Relaxed structures from a DFT study of these cases:
- interstitial H in W (Im-3m)
- a neutral W vacancy in W (Im-3m)
- H trapped at a vacancy in W (Im-3m)
- H migration by the interstitial mechanism in W (Im-3m)

They can include metastable forms, forms that only their symmetry keeps from distorting, and reference structures, such as a clean host or a free molecule. Many lattices were held, and may come from another functional. Learned potentials proposed many of the starting structures, and made any amorphous part.

A supercell (1 H and 108 W atoms), relaxed in r2SCAN:
109
Lattice="-9.5187 0 -9.5187 9.5187 -9.5187 0 -9.5187 -9.5187 0" pbc="T T T"
H -9.519 -17.451 -8.721
W -7.876 -17.451 -7.903
W -11.108 -14.275 -7.93
W -7.929 -14.275 -7.93
W -4.757 -14.277 -7.931
W -14.276 -11.105 -7.931
W -11.105 -11.104 -7.933
W -7.932 -11.104 -7.933
W -4.761 -11.105 -7.931
W -1.59 -11.107 -7.93
W -14.273 -7.932 -7.93
W -11.105 -7.932 -7.932
W -7.932 -7.932 -7.932
W -4.765 -7.932 -7.93
W -1.643 -7.932 -7.903
W -11.105 -4.76 -7.933
W -7.932 -4.759 -7.933
W -4.761 -4.758 -7.931
W -7.929 -1.589 -7.93
W -6.338 -15.86 -6.338
W -9.519 -12.689 -6.347
W -6.346 -12.691 -6.345
W -3.173 -12.692 -6.345
W -12.69 -9.519 -6.345
W -9.519 -9.518 -6.347
W -6.348 -9.519 -6.345
W -3.181 -9.523 -6.338
W 0 -9.527 -6.336
W -12.69 -6.345 -6.345
W -9.519 -6.346 -6.347
W -6.348 -6.345 -6.345
W -3.181 -6.341 -6.338
W 0 -6.337 -6.336
W -9.519 -3.175 -6.347
W -6.346 -3.173 -6.345
W -3.173 -3.172 -6.345
W -6.338 -0.005 -6.338
W -4.756 -17.451 -4.757
W -7.931 -14.278 -4.758
W -4.758 -14.277 -4.758
W -1.586 -14.277 -4.761
W -11.105 -11.106 -4.761
W -7.932 -11.106 -4.761
W -4.76 -11.106 -4.758
W -1.588 -11.105 -4.758
W 1.588 -11.105 -4.758
W -11.104 -7.932 -4.759
W -7.933 -7.932 -4.759
W -4.763 -7.932 -4.757
W -1.588 -7.932 -4.754
W 1.588 -7.932 -4.754
W -7.932 -4.758 -4.761
W -4.761 -4.758 -4.758
W -1.588 -4.759 -4.758
W -4.758 -1.587 -4.758
W -3.172 -15.863 -3.174
W -6.345 -12.693 -3.174
W -3.174 -12.69 -3.174
W 0 -12.688 -3.175
W -9.519 -9.52 -3.178
W -6.346 -9.52 -3.174
W -3.173 -9.518 -3.171
W 0 -9.517 -3.172
W 3.173 -9.518 -3.171
W -9.519 -6.344 -3.178
W -6.346 -6.344 -3.174
W -3.173 -6.346 -3.171
W 0 -6.347 -3.172
W 3.173 -6.346 -3.171
W -6.345 -3.171 -3.174
W -3.174 -3.174 -3.174
W 0 -3.176 -3.175
W -3.172 -0.001 -3.174
W -1.594 -17.451 -1.595
W -4.76 -14.277 -1.586
W -1.591 -14.27 -1.593
W 1.591 -14.27 -1.593
W -7.928 -11.113 -1.593
W -4.759 -11.105 -1.586
W -1.587 -11.103 -1.587
W 1.587 -11.103 -1.587
W 4.759 -11.105 -1.586
W -7.924 -7.932 -1.595
W -4.757 -7.932 -1.586
W -1.587 -7.932 -1.585
W 1.587 -7.932 -1.585
W 4.757 -7.932 -1.586
W -4.759 -4.759 -1.587
W -1.587 -4.761 -1.587
W 1.587 -4.761 -1.587
W -1.591 -1.594 -1.593
W -3.175 -15.861 -0.002
W 0 -15.809 -0.03
W -3.173 -12.689 0
W 0 -12.685 -0.001
W 3.173 -12.689 0
W -6.343 -9.522 -0.002
W -3.173 -9.518 0.001
W 0 -9.518 0
W 3.173 -9.518 0.001
W 6.343 -9.522 -0.002
W -6.343 -6.342 -0.002
W -3.173 -6.346 0.001
W 0 -6.346 0
W 3.173 -6.346 0.001
W -3.173 -3.175 0
W 0 -3.179 -0.001
W 3.173 -3.175 0
W 0 -0.055 -0.03

A supercell (1 H and 107 W atoms), relaxed in r2SCAN:
108
Lattice="-9.5187 0 -9.5187 9.5187 -9.5187 0 -9.5187 -9.5187 0" pbc="T T T"
W -7.947 -17.45 -7.931
W -11.105 -14.275 -7.932
W -7.932 -14.274 -7.932
W -4.76 -14.277 -7.934
W -14.275 -11.106 -7.932
W -11.105 -11.105 -7.932
W -7.933 -11.105 -7.932
W -4.761 -11.105 -7.933
W -1.573 -11.093 -7.944
W -14.275 -7.932 -7.932
W -11.105 -7.932 -7.932
W -7.933 -7.933 -7.932
W -4.761 -7.933 -7.933
W -1.572 -7.944 -7.944
W -11.105 -4.763 -7.932
W -7.932 -4.763 -7.932
W -4.76 -4.76 -7.934
W -7.948 -1.587 -7.931
W -6.357 -15.875 -6.356
W -3.164 -12.682 -6.355
W -0.002 -12.687 -6.351
W -3.166 -9.519 -6.352
W -0.004 -9.519 -6.37
W -3.164 -6.356 -6.355
W -0.002 -6.351 -6.351
W -6.356 -3.163 -6.356
W -3.179 -15.859 -6.34
W -9.52 -12.692 -6.345
W -6.342 -12.697 -6.34
W -12.692 -9.519 -6.345
W -9.52 -9.519 -6.341
W -6.346 -9.519 -6.345
W 3.168 -9.519 -6.348
W -9.52 -6.345 -6.345
W -6.342 -6.341 -6.34
W -3.179 -3.178 -6.34
W -4.76 -17.453 -4.759
W -7.935 -14.278 -4.759
W -4.759 -14.278 -4.759
W -1.585 -14.278 -4.759
W -11.105 -11.105 -4.762
W -7.932 -11.105 -4.763
W -4.76 -11.103 -4.76
W -1.586 -11.105 -4.756
W 1.586 -11.105 -4.756
W -11.105 -7.932 -4.762
W -7.932 -7.932 -4.763
W -4.76 -7.934 -4.76
W -1.586 -7.932 -4.756
W 1.586 -7.932 -4.755
W -7.935 -4.76 -4.759
W -4.759 -4.76 -4.759
W -1.585 -4.759 -4.759
W -4.76 -1.585 -4.759
W -6.342 -15.859 -3.178
W -3.164 -15.874 -3.163
W -0.002 -15.87 -3.168
W -6.356 -12.682 -3.163
W -3.179 -12.697 -3.178
W -0.002 -12.692 -3.173
W -6.35 -9.519 -3.171
W -3.174 -9.519 -3.174
W -0.001 -9.519 -3.178
W 3.172 -9.519 -3.173
W -6.356 -6.356 -3.163
W -3.179 -6.341 -3.178
W -0.002 -6.345 -3.173
W -6.342 -3.178 -3.178
W -3.164 -3.163 -3.163
W -0.002 -3.168 -3.168
W -3.167 0 -3.166
W -9.523 -9.519 -3.149
W -1.573 -17.463 -1.575
W -4.76 -14.279 -1.584
W -1.586 -14.275 -1.586
W 1.586 -14.274 -1.586
W -7.948 -11.106 -1.587
W -4.757 -11.106 -1.587
W -1.587 -11.105 -1.586
W 1.586 -11.105 -1.586
W 4.758 -11.105 -1.586
W -7.948 -7.932 -1.587
W -4.757 -7.932 -1.587
W -1.587 -7.932 -1.586
W 1.586 -7.933 -1.586
W 4.758 -7.933 -1.586
W -4.76 -4.759 -1.584
W -1.587 -4.763 -1.587
W 1.586 -4.763 -1.587
W -1.573 -1.575 -1.575
W -0.004 -15.889 0
W 3.168 -15.867 0
W -3.174 -12.693 0
W -0.001 -12.697 0
W 3.172 -12.692 0
H -8.233 -9.546 -0.025
W -6.359 -9.519 0
W -3.18 -9.519 0
W -0.001 -9.519 0
W 3.18 -9.519 0
W 6.375 -9.519 0
W 6.352 -6.352 0
W -3.174 -6.345 0
W -0.001 -6.341 0
W 3.172 -6.345 0
W -3.167 -3.167 0
W 3.168 -3.171 0
W -0.005 -3.149 0

A supercell (1 H and 107 W atoms), relaxed in r2SCAN:
108
Lattice="-9.5187 0 -9.5187 9.5187 -9.5187 0 -9.5187 -9.5187 0" pbc="T T T"
H 0 -9.314 -8.229
W -7.935 -17.45 -7.944
W -11.105 -14.273 -7.931
W -7.933 -14.273 -7.931
W -4.76 -14.276 -7.934
W -14.275 -11.103 -7.931
W -11.105 -11.104 -7.932
W -7.933 -11.104 -7.932
W -4.763 -11.103 -7.931
W -1.587 -11.108 -7.941
W -14.278 -7.93 -7.931
W -11.106 -7.932 -7.932
W -7.933 -7.931 -7.932
W -4.761 -7.93 -7.931
W -1.584 -7.931 -7.944
W -11.105 -4.763 -7.931
W -7.933 -4.763 -7.931
W -4.76 -4.758 -7.934
W -7.933 -1.589 -7.941
W -6.355 -15.872 -6.355
W -3.164 -12.68 -6.356
W -0.001 -9.52 -6.359
W -3.164 -6.354 -6.355
W -6.356 -3.162 -6.356
W -9.519 -15.863 -6.347
W -3.179 -15.858 -6.341
W -9.519 -12.691 -6.345
W -6.342 -12.696 -6.341
W -12.693 -9.517 -6.345
W -9.519 -9.517 -6.34
W -6.346 -9.517 -6.345
W -3.171 -9.518 -6.349
W -9.519 -6.344 -6.345
W -6.341 -6.339 -6.341
W -9.519 -3.17 -6.348
W -3.178 -3.177 -6.34
W -6.349 0.001 -6.349
W -4.76 -17.452 -4.759
W -7.934 -14.276 -4.758
W -4.76 -14.277 -4.757
W -1.585 -14.277 -4.759
W -11.105 -11.104 -4.761
W -7.933 -11.103 -4.761
W -4.76 -11.102 -4.758
W -1.587 -11.105 -4.753
W 1.586 -11.105 -4.753
W -11.105 -7.931 -4.762
W -7.933 -7.931 -4.762
W -4.76 -7.933 -4.759
W -1.587 -7.93 -4.754
W 1.586 -7.93 -4.754
W -7.935 -4.759 -4.759
W -4.76 -4.758 -4.757
W -1.585 -4.757 -4.758
W -4.759 -1.583 -4.758
W -6.342 -15.859 -3.178
W -3.165 -15.873 -3.163
W -6.355 -12.681 -3.162
W -3.178 -12.696 -3.179
W -0.001 -12.69 -3.172
W -6.354 -9.518 -3.166
W -3.174 -9.518 -3.173
W 0 -9.518 -3.177
W 3.173 -9.518 -3.173
W -6.355 -6.354 -3.163
W -9.519 -6.35 -3.168
W -3.178 -6.34 -3.179
W -0.001 -6.345 -3.172
W -6.341 -3.177 -3.179
W -3.164 -3.162 -3.162
W 0 -3.166 -3.166
W -3.166 0.001 -3.166
W -9.519 -9.517 -3.145
W -1.572 -17.46 -1.576
W -4.76 -14.276 -1.584
W -1.587 -14.273 -1.586
W 1.586 -14.273 -1.586
W -7.948 -11.092 -1.574
W -4.759 -11.104 -1.585
W -1.587 -11.104 -1.585
W 1.586 -11.104 -1.585
W 4.758 -11.104 -1.585
W -7.947 -7.942 -1.576
W -4.759 -7.931 -1.585
W -1.587 -7.931 -1.585
W 1.586 -7.931 -1.585
W 4.758 -7.931 -1.585
W -4.76 -4.758 -1.584
W -1.586 -4.761 -1.585
W 1.585 -4.761 -1.585
W -1.572 -1.573 -1.574
W -3.166 -15.869 -0.002
W -0.001 -15.886 -0.006
W -3.174 -12.691 0
W -0.001 -12.695 0
W 3.173 -12.691 -0.001
W -6.373 -9.518 -0.002
W -3.181 -9.517 0
W 0 -9.517 0.001
W 3.18 -9.517 0
W 6.372 -9.518 -0.002
W -6.353 -6.35 -0.002
W -3.174 -6.344 0
W -0.001 -6.34 0.001
W 3.174 -6.344 0
W -3.166 -3.166 -0.001
W 3.165 -3.165 -0.001
W -0.001 -3.146 0
